Relaxed point defects in Al2Mg4HgSe8 (P2)

Each is one defect in a periodic cell, named by the atoms that it adds and removes. Nearby atoms may have rearranged, and its site needn't be the most stable one. Unless it was free, the lattice is the bulk crystal's, which may come from another functional.

One Se vacancy (Al8Hg4Mg16Se31, charge +2), relaxed in r2SCAN:
59
Lattice="11.9586 0 0.0047 5.9793 11.3102 0.0023 5.9634 0 11.6798" pbc="T T T"
Mg 5.971 5.681 0.045
Se 1.611 1.309 1.389
Se 7.555 1.326 1.35
Se 4.411 4.084 1.367
Se 10.415 4.071 1.394
Se 7.457 7.092 1.513
Se 13.4 7.068 1.499
Se 16.508 10.104 1.494
Se 10.591 10.297 1.556
Al 9.355 0.434 2.54
Mg 11.539 8.296 2.647
Al 2.985 0.039 2.944
Mg 5.923 2.643 2.924
Mg 12.041 2.653 2.935
Mg 8.918 5.583 2.93
Mg 14.917 5.605 2.92
Mg 17.996 8.643 2.981
Se 16.477 7.042 4.333
Se 19.339 10.281 4.343
Se 10.394 7.014 4.428
Se 4.407 1.294 4.467
Se 10.388 1.287 4.46
Se 7.494 4.045 4.458
Se 13.533 4.077 4.496
Al 8.926 2.667 5.836
Mg 5.982 5.616 5.847
Mg 11.927 5.586 5.823
Al 14.973 2.654 5.869
Hg 8.895 8.855 5.928
Hg 15.277 8.303 6.344
Se 7.555 1.231 7.147
Se 13.543 1.331 7.24
Se 10.371 4.051 7.203
Se 16.389 4.075 7.241
Se 13.316 6.986 7.424
Se 19.349 7.071 7.354
Se 10.52 10.25 7.413
Se 16.547 10.259 7.355
Mg 5.98 2.558 8.721
Mg 8.929 5.612 8.742
Al 8.947 0.028 8.753
Al 14.916 0.049 8.781
Mg 11.935 2.628 8.758
Mg 14.941 5.575 8.821
Mg 11.913 8.668 8.819
Mg 17.96 8.656 8.81
Se 10.476 7.033 10.172
Se 16.48 7.063 10.192
Se 13.378 10.244 10.163
Se 19.292 10.311 10.192
Se 10.347 1.311 10.274
Se 16.317 1.334 10.304
Se 7.505 4.04 10.268
Se 13.447 4.095 10.328
Hg 20.858 8.747 11.522
Al 14.935 2.73 11.634
Al 8.948 2.664 11.658
Mg 17.944 5.601 11.655
Hg 14.981 8.818 11.66

One Se vacancy (Al8Hg4Mg16Se31, charge -2), relaxed in r2SCAN:
59
Lattice="11.9586 0 0.0047 5.9793 11.3102 0.0023 5.9634 0 11.6798" pbc="T T T"
Al 8.978 2.587 0.03
Mg 6.112 5.779 0.029
Hg 14.888 8.749 0.019
Hg 8.949 8.81 0.041
Mg 12.003 5.49 0.059
Al 3.282 2.413 0.272
Se 7.541 1.312 1.441
Se 4.599 4.225 1.38
Se 10.642 10.198 1.436
Se 10.464 3.904 1.457
Se 13.366 7.001 1.536
Se 7.472 7.157 1.64
Se 16.374 10.089 1.676
Al 3.247 0.671 2.231
Mg 9.08 5.643 2.943
Mg 15.008 5.656 2.918
Se 13.11 0.135 3.044
Mg 6.089 2.8 2.959
Mg 11.876 8.575 2.968
Al 14.824 11.265 3.007
Mg 11.919 2.334 3.074
Mg 18.182 8.9 3.217
Se 4.492 1.363 4.298
Se 13.539 4.005 4.383
Se 10.52 7.026 4.412
Se 16.555 7.074 4.357
Se 13.276 10.152 4.402
Se 7.573 4.187 4.544
Se 10.166 1.269 4.583
Hg 8.028 8.898 5.349
Al 14.999 2.587 5.743
Mg 11.984 5.591 5.793
Hg 14.926 8.681 5.83
Al 8.892 2.708 5.938
Mg 17.925 5.666 5.963
Se 13.571 1.257 7.13
Se 16.383 3.984 7.221
Se 10.321 10.03 7.219
Se 7.53 1.308 7.292
Se 10.429 4.066 7.252
Se 13.393 6.972 7.387
Se 16.485 10.074 7.441
Se 19.326 6.791 7.663
Mg 12.042 2.596 8.686
Mg 11.857 8.662 8.659
Al 20.91 11.202 8.668
Mg 14.969 5.549 8.77
Al 14.962 11.306 8.772
Mg 5.987 2.586 8.878
Mg 17.912 8.49 8.886
Mg 8.976 5.44 8.988
Se 13.346 10.218 10.132
Se 19.321 10.211 10.144
Se 10.466 1.29 10.171
Se 10.53 7.057 10.206
Se 16.269 1.233 10.271
Se 16.43 6.925 10.31
Se 13.519 4.046 10.35
Se 7.609 3.811 10.573

One Se vacancy (Al8Hg4Mg16Se31, charge +1, atomic moments summing to 0.4 μB), loosely relaxed in r2SCAN:
59
Lattice="11.9586 0 0.0047 5.9793 11.3102 0.0023 5.9634 0 11.6798" pbc="T T T"
Al 8.98 2.669 0.003
Mg 5.992 5.644 0.025
Se 1.62 1.296 1.404
Se 7.594 1.272 1.443
Se 4.431 4.059 1.37
Se 10.418 4.056 1.401
Se 7.495 7.062 1.476
Se 13.41 7.058 1.513
Se 16.537 10.132 1.506
Se 10.607 10.26 1.598
Al 9.228 0.186 2.796
Mg 11.688 8.366 2.799
Mg 5.951 2.625 2.94
Mg 12.012 2.629 2.935
Mg 8.942 5.586 2.936
Mg 14.952 5.6 2.927
Mg 6.043 8.581 2.929
Al 2.995 0.024 2.959
Se 16.489 7.045 4.303
Se 19.343 10.233 4.322
Se 10.42 7.003 4.442
Se 4.407 1.291 4.481
Se 10.4 1.319 4.509
Se 7.501 4.061 4.479
Se 13.522 4.069 4.492
Hg 14.87 8.91 5.664
Mg 17.908 5.65 5.849
Al 8.933 2.679 5.866
Al 14.968 2.663 5.87
Mg 11.968 5.617 5.885
Hg 8.897 8.836 5.931
Se 7.537 1.266 7.179
Se 13.554 1.313 7.23
Se 10.389 4.056 7.236
Se 16.383 4.081 7.243
Se 13.415 7.096 7.316
Se 16.486 10.255 7.342
Se 19.357 7.054 7.362
Se 10.525 10.221 7.424
Al 8.942 0.015 8.746
Mg 5.959 2.579 8.747
Mg 17.889 8.641 8.741
Al 14.919 0.03 8.779
Mg 11.942 2.588 8.77
Mg 8.939 5.613 8.768
Mg 14.915 5.639 8.766
Mg 11.96 8.612 8.786
Se 10.488 7.035 10.191
Se 16.48 7.052 10.189
Se 13.373 10.231 10.17
Se 19.288 10.259 10.151
Se 10.335 1.295 10.288
Se 16.323 1.299 10.315
Se 7.503 4.044 10.299
Se 13.483 4.058 10.323
Hg 20.867 8.769 11.57
Al 8.953 2.651 11.673
Mg 17.927 5.614 11.676
Hg 15.008 8.824 11.653

One Mg vacancy (Al8Hg4Mg15Se32, charge -2), relaxed in r2SCAN:
59
Lattice="11.9586 0 0.0047 5.9793 11.3102 0.0023 5.9634 0 11.6798" pbc="T T T"
Al 2.986 2.611 0.042
Al 8.968 2.716 0.032
Mg 11.907 5.549 0.049
Hg 9.007 8.786 0.023
Hg 14.957 8.785 0.067
Se 7.55 1.312 1.37
Se 10.392 4.022 1.375
Se 4.46 4.086 1.358
Se 1.585 1.431 1.451
Se 7.436 7.047 1.508
Se 13.4 7.014 1.496
Se 10.532 10.218 1.584
Se 16.505 10.234 1.573
Al 2.942 0.12 2.875
Mg 5.971 2.616 2.915
Mg 8.992 5.533 2.872
Mg 11.961 8.59 2.923
Mg 17.939 8.631 2.925
Al 8.994 0.12 2.971
Mg 14.893 5.53 2.96
Se 10.511 6.999 4.328
Se 16.475 7.03 4.316
Se 13.377 10.214 4.281
Se 19.365 10.228 4.296
Se 10.367 1.426 4.388
Se 4.399 1.311 4.465
Se 13.511 4.011 4.466
Se 7.485 4.079 4.478
Al 8.964 2.608 5.794
Al 14.941 2.714 5.811
Mg 12.002 5.545 5.794
Hg 9.014 8.788 5.755
Hg 14.958 8.785 5.799
Mg 17.921 5.641 5.851
Se 13.575 1.32 7.227
Se 10.375 4.069 7.206
Se 16.406 4.076 7.25
Se 7.558 1.311 7.25
Se 13.39 7.04 7.32
Se 19.394 7.06 7.326
Se 10.522 10.198 7.399
Se 16.501 10.2 7.392
Mg 11.931 2.609 8.713
Al 8.951 0.016 8.762
Al 14.932 0.028 8.766
Mg 5.978 2.609 8.797
Mg 8.948 5.603 8.753
Mg 14.926 5.619 8.757
Mg 11.954 8.601 8.76
Mg 17.936 8.601 8.765
Se 19.354 10.196 10.146
Se 10.481 7.046 10.178
Se 16.484 7.03 10.184
Se 13.373 10.199 10.152
Se 10.355 1.314 10.264
Se 16.299 1.323 10.294
Se 7.533 4.066 10.309
Se 13.462 4.071 10.272
Mg 11.953 5.642 11.673

One Mg vacancy (Al8Hg4Mg15Se32, charge -1, atomic moments summing to 0.6 μB), relaxed in r2SCAN:
59
Lattice="11.9586 0 0.0047 5.9793 11.3102 0.0023 5.9634 0 11.6798" pbc="T T T"
Al 2.998 2.628 0.02
Al 8.975 2.709 0.033
Hg 9.026 8.748 0.022
Hg 14.944 8.767 0.044
Mg 11.909 5.551 0.061
Se 7.555 1.309 1.379
Se 1.588 1.406 1.44
Se 10.398 4.004 1.409
Se 4.447 4.078 1.366
Se 7.436 7.046 1.503
Se 13.4 7.023 1.5
Se 10.529 10.224 1.572
Se 16.508 10.222 1.56
Al 2.956 0.091 2.897
Al 8.97 0.069 2.935
Mg 5.968 2.611 2.918
Mg 8.995 5.555 2.876
Mg 11.963 8.601 2.921
Mg 17.939 8.621 2.924
Mg 14.885 5.535 2.961
Se 10.514 7.015 4.329
Se 16.479 7.019 4.314
Se 13.379 10.218 4.299
Se 19.362 10.219 4.303
Se 10.358 1.406 4.384
Se 13.497 3.991 4.442
Se 4.391 1.31 4.462
Se 7.503 4.072 4.469
Al 8.949 2.638 5.829
Al 14.931 2.711 5.811
Mg 5.97 5.635 5.848
Mg 12.007 5.552 5.782
Hg 14.932 8.72 5.793
Hg 9.026 8.78 5.78
Se 7.546 1.311 7.244
Se 13.568 1.318 7.227
Se 10.384 4.074 7.208
Se 16.395 4.079 7.239
Se 13.377 7.044 7.336
Se 19.393 7.066 7.323
Se 16.469 10.219 7.348
Se 10.53 10.218 7.397
Mg 11.95 2.622 8.724
Mg 17.946 8.628 8.745
Al 8.95 0.044 8.762
Al 14.933 0.036 8.768
Mg 5.965 2.621 8.791
Mg 8.947 5.614 8.756
Mg 14.93 5.622 8.758
Mg 11.952 8.628 8.778
Se 19.35 10.212 10.149
Se 16.499 7.037 10.173
Se 10.487 7.053 10.177
Se 13.397 10.226 10.182
Se 10.367 1.314 10.265
Se 16.308 1.322 10.299
Se 7.528 4.067 10.31
Se 13.476 4.077 10.287
Mg 11.945 5.638 11.675

One Hg vacancy (Al8Hg3Mg16Se32, charge -1, atomic moments summing to 0.6 μB), relaxed in r2SCAN:
59
Lattice="11.9586 0 0.0047 5.9793 11.3102 0.0023 5.9634 0 11.6798" pbc="T T T"
Al 2.995 2.659 0.002
Al 8.965 2.667 0.004
Mg 12.009 5.656 0.069
Se 1.603 1.287 1.382
Se 7.576 1.336 1.413
Se 4.426 4.063 1.375
Se 10.411 4.062 1.384
Se 13.484 7.102 1.421
Se 7.411 7.026 1.496
Se 16.455 10.249 1.471
Se 10.541 10.18 1.564
Mg 17.865 8.644 2.847
Al 8.976 0.002 2.915
Mg 5.968 2.629 2.921
Mg 11.94 2.57 2.918
Mg 8.958 5.617 2.921
Mg 14.882 5.655 2.864
Mg 12.036 8.547 2.872
Al 8.961 11.291 2.92
Se 10.508 7.04 4.336
Se 16.474 7.036 4.316
Se 13.378 10.206 4.305
Se 19.335 10.188 4.292
Se 4.368 1.306 4.436
Se 13.49 4.063 4.449
Se 10.339 1.313 4.477
Se 7.516 4.077 4.489
Al 14.939 2.674 5.822
Mg 11.949 5.623 5.847
Mg 17.929 5.671 5.85
Hg 8.985 8.775 5.836
Hg 14.965 8.769 5.833
Al 8.963 2.675 5.865
Se 7.576 1.302 7.242
Se 13.557 1.312 7.209
Se 10.398 4.075 7.243
Se 16.377 4.083 7.203
Se 13.389 7.055 7.345
Se 19.391 7.051 7.361
Se 10.535 10.216 7.393
Se 16.529 10.186 7.418
Al 14.928 0.011 8.769
Mg 5.977 2.632 8.754
Mg 11.954 2.584 8.76
Mg 14.922 5.619 8.765
Mg 9.005 5.669 8.827
Mg 11.875 8.556 8.826
Mg 18.002 8.634 8.846
Al 14.933 11.29 8.772
Se 13.368 10.182 10.146
Se 16.494 7.011 10.183
Se 19.418 10.243 10.229
Se 10.348 1.288 10.291
Se 16.323 1.347 10.268
Se 7.519 4.058 10.309
Se 13.478 4.066 10.307
Se 10.409 7.118 10.267
Mg 11.884 5.672 11.626
Hg 14.956 8.738 11.679

One Al vacancy (Al7Hg4Mg16Se32, charge -3), relaxed in r2SCAN:
59
Lattice="11.9586 0 0.0047 5.9793 11.3102 0.0023 5.9634 0 11.6798" pbc="T T T"
Al 8.969 2.682 0.003
Mg 5.946 5.576 0.113
Se 7.582 1.332 1.406
Se 4.48 4.054 1.394
Se 10.408 4.077 1.379
Se 1.584 1.306 1.454
Se 13.381 7 1.497
Se 7.47 7.097 1.469
Se 16.492 10.19 1.553
Se 10.516 10.23 1.657
Mg 15.009 5.507 2.818
Al 8.948 0.018 2.918
Al 2.864 0.101 2.926
Mg 12 2.519 2.897
Mg 5.894 2.672 2.886
Mg 8.947 5.614 2.893
Mg 11.949 8.574 2.91
Mg 17.957 8.611 2.926
Se 10.503 7.008 4.348
Se 16.468 7.017 4.302
Se 13.374 10.173 4.289
Se 19.35 10.16 4.375
Se 4.381 1.301 4.494
Se 10.321 1.325 4.451
Se 7.514 4.084 4.469
Se 13.499 4.071 4.474
Al 14.953 2.679 5.833
Mg 11.957 5.599 5.85
Mg 5.966 5.65 5.836
Hg 15.014 8.764 5.807
Al 8.943 2.677 5.856
Hg 8.971 8.748 5.867
Se 7.559 1.308 7.203
Se 13.575 1.327 7.238
Se 10.394 4.08 7.211
Se 16.368 4.1 7.214
Se 13.402 7.037 7.327
Se 19.377 7.042 7.361
Se 10.535 10.181 7.424
Se 16.5 10.192 7.368
Al 14.941 0.022 8.776
Al 9.052 0.122 8.8
Mg 11.891 2.527 8.79
Mg 6.029 2.691 8.783
Mg 8.87 5.531 8.844
Mg 14.929 5.626 8.787
Mg 11.978 8.589 8.794
Mg 17.912 8.625 8.77
Se 13.376 10.246 10.09
Se 10.525 6.993 10.169
Se 16.433 7.095 10.204
Se 19.372 10.189 10.162
Se 10.36 1.326 10.255
Se 16.32 1.338 10.275
Se 7.451 4.073 10.262
Se 13.493 4.076 10.307
Mg 17.952 5.579 11.572
Hg 20.938 8.684 11.679
Hg 14.966 8.947 11.675

One interstitial Se atom (Al8Hg4Mg16Se33, charge -2), loosely relaxed in r2SCAN:
61
Lattice="11.9586 0 0.0047 5.9793 11.3102 0.0023 5.9634 0 11.6798" pbc="T T T"
Al 8.953 2.667 0.038
Mg 11.923 5.588 0.007
Hg 14.857 8.689 0.032
Mg 5.904 5.592 0.266
Se 4.046 3.813 1.088
Se 7.651 7.345 1.198
Se 1.379 1.112 1.357
Se 10.346 4.088 1.424
Se 7.568 1.357 1.452
Se 13.389 6.951 1.558
Se 16.406 10.085 1.607
Se 10.637 10.332 1.556
Mg 11.904 2.578 2.921
Mg 5.911 2.805 2.912
Se 5.936 5.374 2.901
Mg 8.635 5.598 2.904
Mg 15.171 5.591 2.923
Mg 5.935 8.396 2.924
Mg 11.913 8.574 2.917
Al 8.916 11.299 2.881
Al 14.889 11.298 2.973
Se 10.429 6.944 4.265
Se 19.372 10.082 4.263
Se 13.19 10.307 4.305
Se 4.283 1.353 4.4
Se 13.46 4.079 4.423
Se 10.459 1.13 4.483
Se 16.172 7.317 4.638
Se 7.792 3.826 4.739
Mg 5.95 5.587 5.572
Al 14.856 2.669 5.812
Mg 11.889 5.59 5.835
Hg 9.004 8.683 5.802
Al 9.158 2.465 5.997
Hg 14.665 8.933 5.953
Se 16.315 4.089 7.133
Se 7.582 1.188 7.239
Se 7.424 6.923 7.236
Se 13.515 1.291 7.255
Se 10.517 3.971 7.352
Se 13.252 7.013 7.413
Se 10.491 10.148 7.424
Se 16.484 10.172 7.396
Mg 5.839 2.519 8.588
Mg 17.956 8.519 8.644
Mg 8.894 5.492 8.757
Mg 14.884 5.611 8.764
Al 14.892 11.211 8.755
Al 20.857 11.268 8.77
Mg 11.974 2.531 8.926
Mg 11.823 8.522 8.887
Se 16.52 7.009 10.109
Se 19.279 10.141 10.122
Se 13.306 10.175 10.119
Se 7.291 3.957 10.171
Se 10.234 1.192 10.267
Se 16.256 1.293 10.267
Se 10.392 6.91 10.271
Se 13.457 4.09 10.399
Al 8.646 2.442 11.52
Hg 15.141 8.958 11.577

One interstitial Se atom (Al8Hg4Mg16Se33, charge -1, atomic moments summing to 0.6 μB), loosely relaxed in r2SCAN:
61
Lattice="11.9586 0 0.0047 5.9793 11.3102 0.0023 5.9634 0 11.6798" pbc="T T T"
Al 8.938 2.644 0.046
Mg 11.925 5.551 0.004
Hg 14.856 8.724 0.02
Mg 5.907 5.615 0.167
Se 4.125 3.86 1.148
Se 7.717 7.262 1.157
Se 1.425 1.128 1.346
Se 10.353 4.058 1.423
Se 7.538 1.363 1.475
Se 13.368 6.964 1.517
Se 16.409 10.083 1.62
Se 10.619 10.271 1.551
Mg 11.902 2.541 2.915
Mg 5.919 2.897 2.917
Mg 8.748 5.606 2.924
Mg 15.041 5.597 2.918
Se 5.919 5.727 2.904
Mg 17.894 8.407 2.93
Mg 11.909 8.539 2.915
Al 8.924 11.291 2.874
Al 14.874 11.291 2.975
Se 10.445 6.958 4.307
Se 19.365 10.086 4.255
Se 13.196 10.252 4.304
Se 4.314 1.362 4.365
Se 13.449 4.041 4.426
Se 10.416 1.143 4.483
Se 7.708 3.873 4.691
Se 16.102 7.238 4.692
Mg 5.944 5.612 5.685
Al 14.873 2.636 5.805
Mg 11.884 5.552 5.835
Hg 9.016 8.735 5.812
Al 9.089 2.48 5.962
Hg 14.566 8.917 6.053
Se 16.322 4.05 7.149
Se 7.554 1.185 7.236
Se 13.513 1.268 7.234
Se 7.452 6.958 7.249
Se 10.466 3.96 7.319
Se 13.23 6.97 7.436
Se 16.461 10.142 7.381
Se 10.508 10.174 7.427
Mg 5.846 2.506 8.639
Mg 17.975 8.534 8.651
Mg 8.897 5.498 8.757
Mg 14.88 5.563 8.759
Al 14.891 11.228 8.755
Al 20.862 11.281 8.773
Mg 11.964 2.522 8.874
Mg 11.819 8.53 8.877
Se 16.548 6.962 10.068
Se 13.338 10.139 10.14
Se 19.273 10.167 10.126
Se 7.339 3.947 10.195
Se 10.259 1.193 10.268
Se 16.259 1.271 10.298
Se 10.374 6.942 10.256
Se 13.448 4.055 10.38
Hg 15.252 8.912 11.466
Al 8.718 2.467 11.553

One interstitial Mg atom (Al8Hg4Mg17Se32, charge +2), loosely relaxed in r2SCAN:
61
Lattice="11.9586 0 0.0047 5.9793 11.3102 0.0023 5.9634 0 11.6798" pbc="T T T"
Mg 5.963 0.022 0.018
Mg 11.941 5.641 0.029
Mg 5.959 5.66 0.019
Al 2.937 2.756 0.055
Hg 15.112 8.599 0.186
Se 1.584 1.323 1.37
Se 4.407 4.112 1.406
Se 10.391 4.102 1.411
Se 7.572 1.423 1.473
Se 13.381 7.049 1.544
Se 7.39 7.07 1.531
Se 10.415 10.068 1.582
Se 16.508 10.294 1.562
Al 2.943 0.089 2.948
Mg 11.943 2.616 2.942
Mg 5.917 2.729 3.026
Mg 14.911 5.63 2.99
Mg 8.946 5.657 2.954
Mg 11.988 8.599 3.018
Mg 17.927 8.676 2.957
Al 14.95 11.303 3.021
Se 16.47 7.08 4.35
Se 19.341 10.274 4.331
Se 10.475 7.078 4.375
Se 13.336 10.26 4.364
Se 4.375 1.31 4.463
Se 10.341 1.338 4.481
Se 7.514 4.117 4.503
Se 13.47 4.07 4.499
Hg 8.98 8.839 5.846
Al 8.941 2.69 5.862
Al 14.919 2.663 5.854
Mg 11.932 5.668 5.862
Mg 17.905 5.666 5.87
Hg 14.946 8.762 5.855
Se 7.544 1.332 7.24
Se 13.514 1.309 7.246
Se 10.362 4.121 7.223
Se 16.359 4.068 7.219
Se 19.377 7.093 7.321
Se 13.376 7.094 7.359
Se 10.512 10.284 7.41
Se 16.507 10.26 7.384
Mg 11.961 2.721 8.686
Mg 14.91 5.624 8.726
Mg 17.873 8.594 8.703
Al 14.881 11.298 8.718
Al 14.929 0.086 8.773
Mg 5.936 2.618 8.768
Mg 8.907 5.657 8.76
Mg 11.927 8.676 8.771
Se 10.311 1.423 10.248
Se 16.476 7.023 10.156
Se 10.494 7.054 10.166
Se 19.433 10.06 10.151
Se 13.341 10.279 10.187
Se 16.298 1.328 10.339
Se 7.484 4.095 10.312
Se 13.469 4.105 10.313
Hg 14.799 8.59 11.52
Al 14.947 2.756 11.664

One interstitial Hg atom (Al8Hg5Mg16Se32, charge +2), relaxed in r2SCAN:
61
Lattice="11.9586 0 0.0047 5.9793 11.3102 0.0023 5.9634 0 11.6798" pbc="T T T"
Mg 11.986 0.072 0.043
Mg 6.018 5.664 0.027
Mg 12 5.697 0.034
Al 8.959 2.795 0.074
Hg 9.196 8.619 0.207
Se 7.61 1.36 1.393
Se 4.468 4.124 1.415
Se 10.393 4.201 1.384
Se 1.685 1.451 1.469
Se 7.442 7.081 1.549
Se 13.422 7.116 1.545
Se 16.438 10.088 1.607
Se 10.592 10.325 1.574
Mg 15.007 5.712 2.935
Al 3.04 0.02 3.02
Al 8.962 0.113 2.953
Mg 6.016 2.651 2.955
Mg 8.975 5.67 3
Mg 18.028 8.635 3.035
Mg 11.994 8.707 2.971
Hg 11.919 2.777 3.158
Se 13.409 10.301 4.341
Se 10.538 7.116 4.358
Se 16.521 7.113 4.392
Se 19.368 10.297 4.382
Se 4.408 1.375 4.478
Se 7.55 4.097 4.51
Se 10.374 1.247 4.57
Se 13.622 4.236 4.573
Al 8.972 2.697 5.888
Al 14.997 2.728 5.89
Mg 6.015 5.696 5.875
Mg 11.963 5.72 5.894
Hg 9.018 8.802 5.859
Hg 15.005 8.856 5.86
Se 13.586 1.37 7.249
Se 10.43 4.102 7.227
Se 7.571 1.338 7.268
Se 16.413 4.153 7.258
Se 13.447 7.133 7.348
Se 19.414 7.127 7.373
Se 10.578 10.297 7.384
Se 16.526 10.304 7.441
Al 14.932 0.016 8.724
Mg 6.043 2.757 8.72
Mg 8.983 5.659 8.739
Mg 11.937 8.636 8.718
Al 8.997 0.124 8.797
Mg 11.97 2.65 8.771
Mg 14.943 5.691 8.778
Mg 17.966 8.706 8.782
Se 10.547 7.057 10.17
Se 16.534 7.09 10.176
Se 13.506 10.084 10.164
Se 19.358 10.327 10.196
Se 10.395 1.358 10.341
Se 16.323 1.471 10.255
Se 7.551 4.145 10.33
Se 13.514 4.118 10.309
Hg 20.813 8.633 11.522
Al 9.034 2.781 11.659

One interstitial Hg atom (Al8Hg5Mg16Se32, charge +1, atomic moments summing to 0.6 μB), loosely relaxed in r2SCAN:
61
Lattice="11.9586 0 0.0047 5.9793 11.3102 0.0023 5.9634 0 11.6798" pbc="T T T"
Al 8.865 2.82 0.008
Mg 6.026 5.665 0.011
Mg 11.98 5.674 0.012
Mg 12.003 0.118 0.101
Hg 9.197 8.622 0.192
Se 10.21 4.305 1.204
Se 7.585 1.37 1.399
Se 4.493 4.133 1.408
Se 1.758 1.469 1.463
Se 7.411 7.117 1.538
Se 13.431 7.055 1.546
Se 16.412 10.109 1.633
Se 10.624 10.276 1.575
Al 3.074 0.049 2.984
Al 8.928 0.134 3.001
Mg 6.014 2.667 2.952
Mg 8.945 5.657 2.964
Mg 15.037 5.687 2.975
Mg 11.98 8.63 2.961
Mg 18.025 8.672 3.042
Hg 11.841 2.982 3.169
Se 13.361 10.236 4.321
Se 10.528 7.059 4.357
Se 16.55 7.137 4.399
Se 19.413 10.309 4.366
Se 4.455 1.364 4.481
Se 7.531 4.099 4.51
Se 10.298 1.202 4.625
Se 13.807 4.298 4.714
Hg 9.039 8.793 5.826
Al 8.933 2.651 5.875
Al 15.092 2.746 5.93
Mg 6.022 5.699 5.888
Mg 12.002 5.673 5.876
Hg 14.981 8.856 5.852
Se 13.642 1.362 7.237
Se 10.396 4.098 7.189
Se 7.535 1.333 7.312
Se 16.493 4.158 7.34
Se 13.429 7.135 7.366
Se 19.43 7.136 7.373
Se 10.576 10.268 7.389
Se 16.506 10.274 7.452
Al 14.947 0.009 8.734
Mg 11.943 2.631 8.664
Mg 8.992 5.648 8.733
Mg 11.934 8.625 8.739
Al 8.99 0.116 8.799
Mg 6.067 2.753 8.8
Mg 14.942 5.687 8.776
Mg 17.98 8.708 8.779
Se 13.423 4.106 10.207
Se 10.528 7.062 10.183
Se 16.538 7.111 10.155
Se 13.488 10.089 10.177
Se 19.377 10.306 10.204
Se 10.43 1.358 10.288
Se 16.299 1.471 10.27
Se 7.599 4.141 10.354
Hg 20.807 8.628 11.58
Al 9.083 2.744 11.664

One interstitial Al atom (Al9Hg4Mg16Se32, charge +3), relaxed in r2SCAN:
61
Lattice="11.9586 0 0.0047 5.9793 11.3102 0.0023 5.9634 0 11.6798" pbc="T T T"
Al 5.97 0.087 0.012
Mg 11.949 5.564 0.017
Mg 5.972 5.702 0.014
Al 2.978 2.783 0.098
Hg 15.152 8.486 0.303
Se 1.604 1.334 1.353
Se 7.497 1.42 1.41
Se 10.355 4.067 1.412
Se 4.431 4.164 1.418
Se 7.416 7.11 1.523
Se 10.525 10.126 1.458
Se 16.497 10.316 1.53
Se 13.356 6.995 1.553
Al 3.015 0.158 2.906
Mg 11.955 2.611 2.935
Mg 8.961 5.677 2.946
Mg 17.944 8.721 2.937
Mg 5.905 2.772 3.044
Mg 14.919 5.633 3.026
Mg 12.026 8.613 2.998
Al 14.936 11.251 3.024
Se 10.489 7.115 4.347
Se 16.501 7.108 4.333
Se 19.434 10.291 4.251
Se 10.311 1.339 4.43
Se 13.324 10.262 4.388
Se 4.415 1.314 4.48
Se 7.532 4.132 4.494
Se 13.471 4.065 4.503
Mg 11.935 5.689 5.848
Hg 14.956 8.744 5.848
Hg 8.991 8.842 5.839
Al 8.953 2.697 5.852
Al 14.931 2.666 5.851
Mg 17.924 5.693 5.872
Se 13.496 1.308 7.219
Se 10.368 4.129 7.217
Se 16.381 4.068 7.207
Se 7.594 1.334 7.267
Se 19.386 7.131 7.34
Se 16.538 10.267 7.345
Se 13.368 7.119 7.36
Se 10.442 10.293 7.478
Mg 12 2.762 8.657
Mg 14.922 5.631 8.682
Mg 17.851 8.608 8.71
Al 14.911 11.251 8.696
Al 14.881 0.149 8.804
Mg 5.945 2.609 8.759
Mg 8.916 5.669 8.752
Mg 11.934 8.712 8.779
Se 16.514 6.979 10.139
Se 10.489 7.086 10.162
Se 13.366 10.309 10.202
Se 16.3 1.335 10.344
Se 10.406 1.419 10.294
Se 7.54 4.058 10.297
Se 13.467 4.155 10.29
Se 19.339 10.12 10.262
Hg 14.771 8.502 11.405
Al 14.929 2.782 11.608

Se in place of one Mg atom (Al8Hg4Mg15Se33, charge +2), relaxed in r2SCAN:
60
Lattice="11.9586 0 0.0047 5.9793 11.3102 0.0023 5.9634 0 11.6798" pbc="T T T"
Al 8.959 2.679 0.01
Mg 11.926 5.583 0.011
Mg 5.983 5.657 0.019
Se 1.674 1.241 1.37
Se 7.508 1.327 1.363
Se 10.428 4.033 1.424
Se 4.394 4.113 1.366
Se 13.48 7.143 1.383
Se 7.454 7.062 1.522
Se 10.616 10.203 1.457
Se 16.514 10.259 1.574
Al 8.907 0.062 2.853
Mg 11.943 2.459 2.916
Mg 5.966 2.691 2.911
Mg 8.977 5.597 2.922
Mg 14.897 5.601 2.941
Se 11.964 8.611 2.911
Mg 17.951 8.644 2.926
Al 3.041 0.045 2.966
Se 16.464 7.051 4.298
Se 13.32 10.149 4.336
Se 19.377 10.248 4.293
Se 13.462 4.018 4.422
Se 10.267 1.235 4.468
Se 4.431 1.329 4.455
Se 7.529 4.091 4.476
Se 10.413 7.063 4.489
Al 14.942 2.669 5.828
Mg 5.959 5.648 5.822
Al 8.932 2.655 5.854
Mg 11.965 5.556 5.86
Hg 15.044 8.587 5.991
Hg 8.847 8.929 6.022
Se 7.546 1.269 7.216
Se 13.532 1.328 7.202
Se 10.375 4.045 7.23
Se 16.377 4.08 7.193
Se 19.366 7.057 7.339
Se 13.364 7.014 7.365
Se 16.501 10.235 7.36
Se 10.552 10.281 7.415
Mg 5.947 2.606 8.737
Al 8.944 0.007 8.767
Al 14.927 0.095 8.754
Mg 11.951 2.599 8.775
Mg 8.935 5.613 8.757
Mg 14.927 5.574 8.763
Mg 11.945 8.635 8.77
Mg 17.934 8.638 8.752
Se 16.508 7.01 10.147
Se 19.314 10.287 10.118
Se 10.492 7.047 10.168
Se 13.364 10.22 10.184
Se 10.353 1.278 10.304
Se 16.322 1.337 10.307
Se 7.505 4.058 10.309
Se 13.477 4.078 10.328
Hg 21.118 8.997 11.446
Hg 14.898 8.624 11.55
Al 8.966 2.664 11.666
